Relaxed structures from a DFT study of Cr on Se's site in free-standing monolayer 2H-WSe2

They can include metastable forms and reference structures, such as a clean host or a free molecule. Learned potentials proposed many of the starting structures, and made any amorphous part.

A slab (CrSe71W36, charge +1, net moment 5 μB), relaxed in HSE06:
108
Lattice="19.7233 0 0 -9.8616 17.0809 0 0 0 19" pbc="T T F"
Se 0 1.896 7.518
Se 3.286 1.913 7.636
Se 16.437 1.913 7.636
Se -1.657 4.733 7.636
Se 1.658 4.733 7.636
Se -8.233 16.123 7.635
Se 8.234 16.124 7.635
Se 6.573 1.905 7.698
Se 9.862 1.902 7.71
Se 13.151 1.905 7.697
Se 4.937 4.746 7.696
Se 8.22 4.746 7.713
Se 11.504 4.746 7.713
Se 14.787 4.746 7.696
Se -3.294 7.583 7.697
Se 0 7.593 7.68
Se 3.294 7.583 7.697
Se 6.578 7.59 7.712
Se 9.862 7.589 7.718
Se 13.146 7.59 7.712
Se -4.936 10.433 7.709
Se -1.647 10.436 7.697
Se 1.647 10.436 7.697
Se 4.936 10.433 7.709
Se 8.22 10.433 7.712
Se 11.504 10.433 7.712
Se -6.583 13.281 7.696
Se -3.29 13.281 7.698
Se 0 13.284 7.7
Se 3.29 13.281 7.698
Se 6.583 13.281 7.696
Se 9.862 13.277 7.694
Se -4.928 16.129 7.68
Se -1.642 16.134 7.698
Se 1.643 16.134 7.698
Se 4.929 16.129 7.68
W 0 0.085 9.239
W -1.569 2.802 9.241
W 1.569 2.802 9.241
W 3.254 0.018 9.305
W 16.47 0.018 9.305
W 4.906 2.846 9.347
W 14.818 2.846 9.346
W -3.275 5.67 9.346
W 0 5.653 9.304
W 3.275 5.67 9.346
W -8.231 14.254 9.345
W 8.232 14.254 9.345
W 6.565 0.004 9.352
W 9.862 0 9.364
W 13.159 0.004 9.352
W 8.211 2.846 9.371
W 11.513 2.846 9.371
W 6.571 5.69 9.372
W 9.862 5.691 9.379
W 13.153 5.69 9.372
W -4.928 8.532 9.37
W -1.644 8.528 9.352
W 1.644 8.528 9.352
W 4.928 8.532 9.37
W 8.218 8.539 9.379
W 11.506 8.539 9.379
W -6.579 11.392 9.37
W -3.288 11.385 9.363
W 0 11.381 9.359
W 3.289 11.385 9.363
W 6.579 11.392 9.37
W 9.862 11.39 9.37
W -4.941 14.238 9.352
W -1.647 14.235 9.359
W 1.648 14.235 9.359
W 4.941 14.238 9.352
Se 3.191 1.891 10.966
Se 6.547 1.895 11.018
Se 9.862 1.895 11.029
Se 13.177 1.895 11.018
Se 16.533 1.891 10.966
Se -1.59 4.661 10.966
Se 1.59 4.662 10.966
Se 4.913 4.733 11.019
Se 8.212 4.739 11.037
Se 11.512 4.739 11.037
Se 14.811 4.733 11.019
Se 0 7.549 10.992
Se -3.272 7.566 11.017
Se 3.273 7.566 11.017
Se 6.568 7.587 11.037
Se 9.862 7.59 11.042
Se 13.155 7.587 11.037
Se -4.929 10.437 11.028
Se -1.642 10.426 11.019
Se 1.642 10.426 11.019
Se 4.93 10.437 11.028
Se 8.218 10.444 11.036
Se 11.506 10.444 11.036
Se -6.588 13.308 11.017
Se -3.295 13.29 11.019
Se 0 13.283 11.019
Se 3.296 13.29 11.019
Se 6.589 13.308 11.017
Se 9.862 13.304 11.018
Se -1.653 16.134 11.019
Se 1.654 16.134 11.019
Se -8.262 16.216 10.965
Se -4.966 16.15 10.992
Se 4.966 16.15 10.992
Se 8.263 16.217 10.965
Cr 0 1.892 11.482

A slab (CrSe71W36, net moment 4 μB), relaxed in HSE06:
108
Lattice="19.7233 0 0 -9.8616 17.0809 0 0 0 19" pbc="T T F"
Se 0.002 1.913 7.601
Se 3.329 1.888 7.669
Se 6.587 1.899 7.75
Se 16.398 1.89 7.672
Se -1.653 4.746 7.698
Se 4.941 4.749 7.749
Se 1.653 4.752 7.693
Se -0.001 7.589 7.748
Se -8.239 16.14 7.716
Se -4.92 16.118 7.738
Se 4.918 16.118 7.737
Se 8.237 16.138 7.714
Se 9.862 1.898 7.764
Se 13.138 1.899 7.75
Se 8.223 4.748 7.769
Se 11.502 4.748 7.769
Se 14.784 4.749 7.751
Se -3.294 7.585 7.762
Se 3.294 7.587 7.76
Se 6.579 7.596 7.775
Se 9.862 7.597 7.782
Se 13.145 7.595 7.777
Se -4.937 10.436 7.778
Se -1.647 10.431 7.767
Se 1.646 10.432 7.766
Se 4.937 10.437 7.777
Se 8.221 10.443 7.782
Se 11.502 10.443 7.782
Se -6.586 13.287 7.767
Se -3.288 13.275 7.764
Se -0.001 13.275 7.765
Se 3.287 13.275 7.763
Se 6.585 13.287 7.766
Se 9.862 13.291 7.769
Se -1.639 16.125 7.756
Se 1.638 16.125 7.756
W -0.006 0.115 9.33
W 1.649 2.786 9.281
W 18.08 2.776 9.287
W 3.28 0.019 9.364
W 6.573 -0.001 9.408
W 13.149 -0.002 9.408
W 16.443 0.018 9.364
W 4.921 2.84 9.394
W 8.217 2.845 9.424
W 11.507 2.845 9.425
W 14.804 2.839 9.395
W 0.001 5.658 9.37
W 3.282 5.67 9.4
W 6.575 5.69 9.427
W 9.862 5.693 9.437
W 13.149 5.69 9.429
W 16.442 5.669 9.402
W -4.928 8.533 9.436
W -1.643 8.525 9.42
W 1.643 8.525 9.419
W 4.929 8.534 9.434
W 8.218 8.544 9.443
W 11.506 8.544 9.443
W -6.579 11.397 9.439
W -3.287 11.382 9.432
W 0 11.377 9.427
W 3.287 11.382 9.43
W 6.578 11.397 9.438
W 9.862 11.4 9.441
W -4.935 14.236 9.417
W -1.645 14.23 9.423
W 1.645 14.23 9.422
W 4.934 14.235 9.416
W -8.229 14.264 9.417
W 8.228 14.264 9.417
W 0 17.077 9.421
Se 3.227 1.887 11.03
Se 16.496 1.883 11.033
Se -1.603 4.64 11.018
Se 1.605 4.644 11.018
Se -8.255 16.237 11.03
Se 8.25 16.234 11.032
Se 6.555 1.895 11.069
Se 9.862 1.893 11.084
Se 13.168 1.894 11.07
Se 4.918 4.728 11.069
Se 8.214 4.738 11.092
Se 11.51 4.738 11.092
Se 14.806 4.727 11.071
Se 0 7.544 11.059
Se -3.274 7.558 11.08
Se 3.275 7.559 11.079
Se 6.57 7.585 11.096
Se 9.862 7.59 11.102
Se 13.154 7.584 11.097
Se -4.93 10.437 11.095
Se -1.642 10.422 11.087
Se 1.642 10.422 11.086
Se 4.93 10.437 11.094
Se 8.218 10.448 11.103
Se 11.505 10.448 11.103
Se -6.586 13.315 11.086
Se -3.292 13.288 11.085
Se 0 13.281 11.084
Se 3.292 13.288 11.084
Se 6.585 13.314 11.085
Se 9.861 13.318 11.088
Se -4.954 16.148 11.054
Se -1.65 16.132 11.078
Se 1.65 16.132 11.078
Se 4.952 16.147 11.054
Cr 0.017 2.087 11.399

A slab (CrSe71W36, net moment 4 μB), relaxed in HSE06:
108
Lattice="19.7233 0 0 -9.8616 17.0809 0 0 0 19" pbc="T T F"
Se 0.011 1.909 7.599
Se 3.332 1.885 7.666
Se 16.415 1.898 7.687
Se -1.651 4.724 7.715
Se 1.654 4.777 7.674
Se 4.944 4.752 7.743
Se -0.006 7.593 7.748
Se -8.245 16.141 7.721
Se -4.927 16.12 7.744
Se 4.913 16.119 7.736
Se 8.224 16.126 7.702
Se 6.587 1.899 7.752
Se 9.864 1.898 7.768
Se 13.143 1.901 7.757
Se 8.226 4.748 7.77
Se 11.506 4.747 7.776
Se 14.789 4.746 7.761
Se -3.293 7.579 7.769
Se 3.295 7.595 7.756
Se 6.582 7.597 7.772
Se 9.866 7.595 7.784
Se 13.148 7.592 7.784
Se -4.939 10.434 7.784
Se -1.651 10.433 7.77
Se 1.642 10.435 7.764
Se 4.935 10.439 7.773
Se 8.222 10.441 7.78
Se 11.504 10.44 7.786
Se -6.588 13.287 7.77
Se -3.293 13.277 7.77
Se -0.006 13.278 7.767
Se 3.282 13.276 7.761
Se 6.58 13.283 7.762
Se 9.861 13.287 7.768
Se -1.644 16.126 7.761
Se 1.635 16.127 7.759
W -0.052 0.104 9.325
W 18.11 2.748 9.31
W 1.653 2.83 9.263
W 3.272 0.022 9.366
W 6.568 0.001 9.412
W 16.442 0.009 9.364
W 4.92 2.846 9.39
W 8.217 2.846 9.427
W 11.509 2.844 9.43
W 14.81 2.837 9.406
W 0.007 5.661 9.369
W 3.283 5.677 9.393
W 6.576 5.693 9.425
W 9.864 5.693 9.44
W 13.153 5.687 9.437
W 16.447 5.665 9.412
W -4.926 8.531 9.442
W -1.645 8.526 9.423
W 1.642 8.528 9.416
W 4.93 8.537 9.43
W 8.219 8.544 9.442
W 11.507 8.542 9.448
W -6.58 11.397 9.443
W -3.29 11.383 9.437
W -0.003 11.379 9.428
W 3.285 11.383 9.428
W 6.576 11.394 9.435
W 9.859 11.397 9.441
W -4.94 14.238 9.422
W -1.649 14.232 9.427
W 1.641 14.23 9.423
W 4.931 14.234 9.414
W -8.234 14.262 9.417
W 8.222 14.26 9.413
W -0.003 17.078 9.425
W 3.286 17.079 9.411
Se 3.215 1.9 11.021
Se 16.504 1.87 11.039
Se -1.59 4.631 11.021
Se 1.61 4.661 11.018
Se -8.277 16.241 11.024
Se 8.233 16.22 11.039
Se 6.55 1.899 11.07
Se 9.861 1.893 11.088
Se 13.17 1.891 11.076
Se 4.917 4.733 11.064
Se 8.212 4.74 11.093
Se 11.51 4.737 11.098
Se 14.811 4.724 11.081
Se 0.002 7.547 11.059
Se -3.271 7.557 11.088
Se 3.277 7.563 11.074
Se 6.569 7.586 11.094
Se 9.861 7.59 11.105
Se 13.155 7.583 11.104
Se -4.932 10.437 11.1
Se -1.643 10.423 11.09
Se 1.641 10.423 11.085
Se 4.928 10.438 11.091
Se 8.215 10.447 11.102
Se 11.503 10.448 11.106
Se -6.592 13.317 11.09
Se -3.296 13.29 11.089
Se -0.002 13.282 11.086
Se 3.29 13.287 11.082
Se 6.581 13.31 11.081
Se 9.856 13.316 11.087
Se -1.655 16.134 11.082
Se 1.648 16.131 11.081
Se 4.949 16.143 11.054
Se -4.962 16.153 11.057
Cr 0.134 2.05 11.401

A slab (CrSe71W36, charge -1, net moment 3 μB), relaxed in HSE06:
108
Lattice="19.7233 0 0 -9.8616 17.0809 0 0 0 19" pbc="T T F"
Se 0 1.896 7.687
Se 3.315 1.886 7.738
Se 16.409 1.886 7.738
Se -1.648 4.772 7.738
Se 1.649 4.772 7.738
Se -8.195 16.112 7.738
Se 8.195 16.112 7.738
Se 6.581 1.898 7.809
Se 9.862 1.897 7.825
Se 13.143 1.898 7.809
Se 4.935 4.745 7.805
Se 8.22 4.743 7.826
Se 11.504 4.743 7.826
Se 14.789 4.745 7.805
Se -3.291 7.594 7.809
Se 0 7.607 7.794
Se 3.292 7.594 7.809
Se 6.576 7.591 7.826
Se 9.862 7.59 7.832
Se 13.148 7.591 7.826
Se -4.932 10.436 7.825
Se -1.645 10.442 7.816
Se 1.645 10.442 7.816
Se 4.932 10.436 7.825
Se 8.218 10.435 7.826
Se 11.506 10.435 7.826
Se -6.573 13.278 7.809
Se -3.283 13.28 7.816
Se 0 13.283 7.82
Se 3.284 13.28 7.816
Se 6.573 13.278 7.809
Se 9.862 13.28 7.806
Se -4.916 16.122 7.794
Se -1.638 16.129 7.816
Se 1.639 16.129 7.816
Se 4.916 16.122 7.794
W 0 0.014 9.347
W -1.629 2.837 9.348
W 1.63 2.837 9.348
W 3.279 0.003 9.419
W 16.444 0.003 9.419
W 0 5.682 9.419
W 4.915 2.839 9.45
W 8.214 2.843 9.483
W 11.51 2.843 9.483
W 14.809 2.839 9.45
W -3.274 5.681 9.45
W 3.274 5.681 9.45
W 6.571 5.69 9.48
W 9.862 5.69 9.49
W 13.153 5.69 9.48
W -4.926 8.536 9.483
W -1.643 8.538 9.467
W 1.643 8.538 9.467
W 4.927 8.536 9.483
W 8.217 8.54 9.49
W 11.507 8.54 9.49
W -6.575 11.391 9.483
W -3.285 11.386 9.481
W 0 11.385 9.479
W 3.286 11.386 9.481
W 6.575 11.391 9.483
W 9.862 11.391 9.48
W -8.22 14.25 9.45
W -4.931 14.233 9.467
W -1.644 14.233 9.479
W 1.645 14.233 9.479
W 4.931 14.233 9.468
W 8.221 14.25 9.45
W -3.287 17.079 9.467
W 0 17.077 9.481
W 3.288 17.079 9.467
Se 3.204 1.892 11.078
Se 6.548 1.895 11.128
Se 9.862 1.895 11.142
Se 13.176 1.895 11.128
Se 16.52 1.892 11.078
Se -1.598 4.673 11.078
Se 1.599 4.673 11.078
Se 4.908 4.73 11.12
Se 8.211 4.739 11.145
Se 11.513 4.739 11.145
Se 14.816 4.729 11.119
Se -3.273 7.567 11.128
Se 0 7.562 11.108
Se 3.273 7.567 11.128
Se 6.567 7.585 11.145
Se 9.862 7.59 11.15
Se 13.157 7.585 11.145
Se -4.929 10.437 11.143
Se -1.642 10.429 11.138
Se 1.642 10.429 11.138
Se 4.93 10.437 11.143
Se 8.219 10.445 11.145
Se 11.505 10.445 11.145
Se -6.587 13.307 11.128
Se -3.293 13.289 11.138
Se 0 13.283 11.14
Se 3.294 13.289 11.138
Se 6.588 13.307 11.128
Se 9.862 13.311 11.119
Se -4.955 16.144 11.108
Se -1.651 16.133 11.138
Se 1.651 16.133 11.138
Se 4.955 16.144 11.108
Se -8.256 16.205 11.078
Se 8.256 16.205 11.078
Cr 0 1.895 11.313

A slab (CrSe71W36, charge +1, net moment 5 μB), relaxed in rev-vdW-DF2:
108
Lattice="19.8263 0 0 -9.9132 17.1701 0 0 0 19" pbc="T T F"
Se 0 1.908 7.553
Se 3.307 1.922 7.678
Se 6.609 1.916 7.744
Se 13.217 1.916 7.744
Se 16.519 1.922 7.678
Se -1.666 4.764 7.678
Se 1.666 4.765 7.678
Se 4.963 4.773 7.741
Se 14.864 4.773 7.741
Se -3.311 7.627 7.744
Se 0 7.635 7.729
Se 3.311 7.627 7.744
Se -1.656 10.492 7.747
Se 1.655 10.492 7.747
Se 9.913 13.347 7.741
Se -6.616 13.35 7.744
Se -3.307 13.352 7.747
Se 0 13.354 7.749
Se 3.306 13.352 7.746
Se 6.616 13.35 7.744
Se -8.272 16.206 7.678
Se -4.954 16.214 7.73
Se -1.651 16.219 7.747
Se 1.651 16.219 7.746
Se 4.953 16.214 7.729
Se 8.272 16.206 7.678
Se 9.913 1.913 7.758
Se 8.263 4.772 7.759
Se 11.563 4.772 7.759
Se 6.612 7.632 7.759
Se 9.913 7.631 7.765
Se 13.214 7.632 7.759
Se -4.962 10.49 7.758
Se 4.961 10.49 7.758
Se 8.262 10.489 7.759
Se 11.564 10.489 7.759
W 0 0.086 9.301
W -1.578 2.818 9.301
W 1.577 2.818 9.301
W 3.268 0.021 9.37
W 6.6 0.006 9.42
W 9.913 0.001 9.432
W 13.226 0.006 9.42
W 16.558 0.021 9.37
W 4.932 2.86 9.411
W 8.253 2.863 9.438
W 11.573 2.863 9.438
W 14.895 2.86 9.41
W -3.291 5.702 9.41
W 0 5.681 9.37
W 3.291 5.702 9.411
W 6.606 5.721 9.437
W 9.913 5.723 9.446
W 13.221 5.721 9.437
W -4.954 8.578 9.438
W -1.654 8.574 9.42
W 1.654 8.574 9.42
W 4.954 8.578 9.438
W 8.261 8.585 9.446
W 11.566 8.585 9.446
W -3.306 11.446 9.432
W 0 11.442 9.428
W 3.306 11.446 9.432
W -6.614 11.452 9.438
W 6.614 11.452 9.438
W 9.913 11.45 9.437
W -8.272 14.33 9.411
W -4.967 14.312 9.42
W -1.657 14.311 9.428
W 1.656 14.311 9.428
W 4.967 14.312 9.42
W 8.272 14.33 9.41
Se 3.203 1.905 11.051
Se 6.579 1.908 11.105
Se 9.913 1.907 11.116
Se 13.247 1.908 11.104
Se 16.623 1.905 11.051
Se -1.599 4.683 11.051
Se 1.599 4.684 11.051
Se 4.938 4.758 11.102
Se 8.255 4.766 11.123
Se 11.572 4.766 11.123
Se 14.889 4.758 11.102
Se -3.29 7.605 11.105
Se 0 7.587 11.078
Se 3.29 7.605 11.105
Se 6.603 7.627 11.123
Se 9.913 7.631 11.129
Se 13.223 7.627 11.123
Se -4.956 10.493 11.116
Se -1.651 10.482 11.108
Se 1.651 10.481 11.108
Se 4.956 10.493 11.116
Se 8.261 10.5 11.123
Se 11.565 10.5 11.123
Se -6.624 13.38 11.105
Se -3.313 13.361 11.108
Se 0 13.354 11.107
Se 3.313 13.361 11.108
Se 6.624 13.38 11.105
Se 9.913 13.376 11.102
Se -4.995 16.238 11.078
Se -1.663 16.22 11.108
Se 1.663 16.22 11.108
Se 4.994 16.238 11.078
Se -8.309 16.305 11.051
Se 8.309 16.305 11.051
Cr -0.001 1.907 11.447

A slab (CrSe71W36, net moment 4 μB), relaxed in rev-vdW-DF2:
108
Lattice="19.8263 0 0 -9.9132 17.1701 0 0 0 19" pbc="T T F"
Se 0.001 1.892 7.65
Se -1.66 4.778 7.748
Se 1.661 4.781 7.746
Se -8.23 16.186 7.721
Se 8.228 16.185 7.719
Se 3.29 1.922 7.771
Se 6.603 1.916 7.825
Se 9.913 1.914 7.841
Se 13.224 1.916 7.824
Se 16.538 1.922 7.771
Se 4.957 4.769 7.819
Se 8.261 4.768 7.841
Se 11.566 4.768 7.841
Se 14.871 4.768 7.82
Se -3.309 7.631 7.816
Se 3.309 7.632 7.815
Se 6.609 7.627 7.834
Se 9.914 7.625 7.84
Se 13.218 7.627 7.834
Se 0 7.65 7.796
Se -4.957 10.489 7.828
Se -1.655 10.501 7.819
Se 1.654 10.501 7.818
Se 4.957 10.489 7.828
Se 8.26 10.483 7.828
Se 11.567 10.483 7.828
Se -6.607 13.343 7.811
Se 6.606 13.343 7.81
Se 9.913 13.339 7.798
Se -3.303 13.356 7.821
Se 0 13.361 7.826
Se 3.302 13.355 7.82
Se -4.946 16.217 7.802
Se -1.65 16.223 7.828
Se 1.649 16.223 7.827
Se 4.946 16.217 7.801
W 9.911 17.167 9.336
W 3.275 0.004 9.441
W 16.551 0.002 9.44
W -1.545 2.865 9.393
W 1.547 2.869 9.392
W 0.001 5.707 9.441
W 6.6 0.006 9.5
W 9.913 0.002 9.514
W 13.226 0.006 9.499
W 4.927 2.859 9.488
W 8.25 2.86 9.519
W 11.577 2.86 9.519
W 14.901 2.859 9.488
W -3.283 5.709 9.484
W 3.283 5.71 9.483
W 6.6 5.72 9.514
W 9.914 5.72 9.523
W 13.227 5.72 9.514
W -4.951 8.58 9.51
W -1.652 8.584 9.49
W 1.652 8.585 9.49
W 4.952 8.58 9.509
W 8.259 8.582 9.517
W 11.568 8.582 9.517
W -6.61 11.448 9.506
W -3.305 11.449 9.504
W 0 11.448 9.501
W 3.305 11.449 9.504
W 6.61 11.448 9.505
W 9.913 11.446 9.501
W -8.27 14.321 9.466
W -4.963 14.314 9.491
W -1.656 14.313 9.506
W 1.655 14.313 9.505
W 4.962 14.313 9.49
W 8.269 14.321 9.466
Se 3.177 1.91 11.117
Se 16.65 1.908 11.117
Se -1.59 4.711 11.134
Se 1.592 4.713 11.135
Se -8.31 16.287 11.117
Se 8.308 16.285 11.117
Se 6.571 1.908 11.185
Se 9.913 1.908 11.196
Se 13.256 1.908 11.185
Se 4.927 4.758 11.176
Se 8.251 4.766 11.2
Se 11.576 4.766 11.2
Se 14.9 4.757 11.177
Se -3.287 7.611 11.175
Se 0 7.604 11.151
Se 3.288 7.612 11.175
Se 6.6 7.628 11.195
Se 9.913 7.631 11.2
Se 13.227 7.628 11.196
Se -4.955 10.494 11.187
Se -1.651 10.488 11.18
Se 1.651 10.488 11.179
Se 4.955 10.494 11.186
Se 8.262 10.5 11.189
Se 11.565 10.5 11.189
Se -6.627 13.377 11.168
Se -3.315 13.363 11.182
Se 0 13.356 11.184
Se 3.315 13.362 11.181
Se 6.626 13.377 11.167
Se 9.913 13.373 11.159
Se -4.994 16.235 11.154
Se -1.663 16.221 11.187
Se 1.663 16.221 11.187
Se 4.994 16.234 11.153
Cr 0.009 1.672 11.35

A slab (CrSe71W36, charge -1, net moment 3 μB), relaxed in rev-vdW-DF2:
108
Lattice="19.8263 0 0 -9.9132 17.1701 0 0 0 19" pbc="T T F"
Se 0 1.908 7.732
Se 3.328 1.898 7.799
Se 16.499 1.898 7.799
Se -1.656 4.795 7.799
Se 1.655 4.795 7.799
Se -8.241 16.201 7.799
Se 8.24 16.201 7.799
Se 6.614 1.909 7.871
Se 9.913 1.909 7.888
Se 13.213 1.909 7.871
Se 4.957 4.77 7.867
Se 8.262 4.769 7.888
Se 11.565 4.769 7.889
Se 14.869 4.77 7.867
Se -3.308 7.635 7.871
Se 0 7.649 7.855
Se 3.308 7.635 7.871
Se 6.609 7.632 7.888
Se 9.913 7.631 7.895
Se 13.217 7.632 7.888
Se -4.958 10.492 7.888
Se -1.654 10.498 7.878
Se 1.653 10.498 7.878
Se 4.957 10.492 7.887
Se 8.26 10.492 7.888
Se 11.566 10.492 7.888
Se -6.608 13.35 7.871
Se 6.607 13.35 7.871
Se -3.3 13.351 7.878
Se 0 13.355 7.882
Se 3.3 13.351 7.878
Se 9.913 13.354 7.867
Se -4.941 16.207 7.855
Se -1.647 16.215 7.878
Se 1.647 16.215 7.878
Se 4.941 16.207 7.855
W -0.001 0.033 9.435
W -1.623 2.845 9.436
W 1.624 2.845 9.435
W 3.296 0.005 9.499
W 6.608 -0.001 9.549
W 13.219 0 9.549
W 16.53 0.004 9.499
W 4.937 2.853 9.531
W 14.889 2.853 9.531
W -3.287 5.711 9.531
W 0 5.714 9.499
W 3.287 5.711 9.531
W -1.651 8.585 9.549
W 1.651 8.584 9.549
W -8.263 14.33 9.531
W -4.957 14.31 9.549
W 4.956 14.31 9.549
W 8.263 14.329 9.531
W 8.255 2.859 9.565
W 11.572 2.859 9.565
W 6.603 5.72 9.562
W 9.913 5.721 9.572
W 13.224 5.72 9.562
W -4.951 8.581 9.565
W 4.951 8.581 9.565
W 8.259 8.586 9.572
W 11.568 8.586 9.572
W -3.303 11.448 9.563
W 0 11.446 9.561
W 3.302 11.448 9.563
W -6.609 11.454 9.565
W 6.609 11.453 9.565
W 9.913 11.454 9.562
W -1.653 14.309 9.561
W 1.653 14.309 9.561
W 0 17.168 9.563
Se 3.213 1.902 11.18
Se 6.579 1.906 11.23
Se 9.913 1.906 11.244
Se 13.248 1.906 11.23
Se 16.614 1.902 11.179
Se -1.601 4.693 11.18
Se 1.601 4.693 11.179
Se 4.93 4.754 11.22
Se 8.252 4.765 11.247
Se 11.574 4.765 11.247
Se 14.897 4.754 11.22
Se -3.288 7.606 11.23
Se 0 7.602 11.21
Se 3.288 7.606 11.23
Se 6.6 7.626 11.246
Se 13.226 7.626 11.247
Se -4.955 10.494 11.244
Se -1.651 10.485 11.24
Se 1.651 10.485 11.24
Se 4.955 10.494 11.244
Se 8.262 10.503 11.246
Se 11.565 10.503 11.246
Se -6.623 13.381 11.23
Se -3.311 13.36 11.24
Se 0 13.355 11.241
Se 3.311 13.36 11.24
Se 6.623 13.381 11.23
Se 9.913 13.385 11.22
Se -4.982 16.231 11.21
Se -1.66 16.219 11.24
Se 1.66 16.219 11.24
Se 4.982 16.231 11.21
Se -8.302 16.299 11.179
Se 8.301 16.298 11.179
Cr 0.002 1.908 11.268
Se 9.913 7.631 11.251
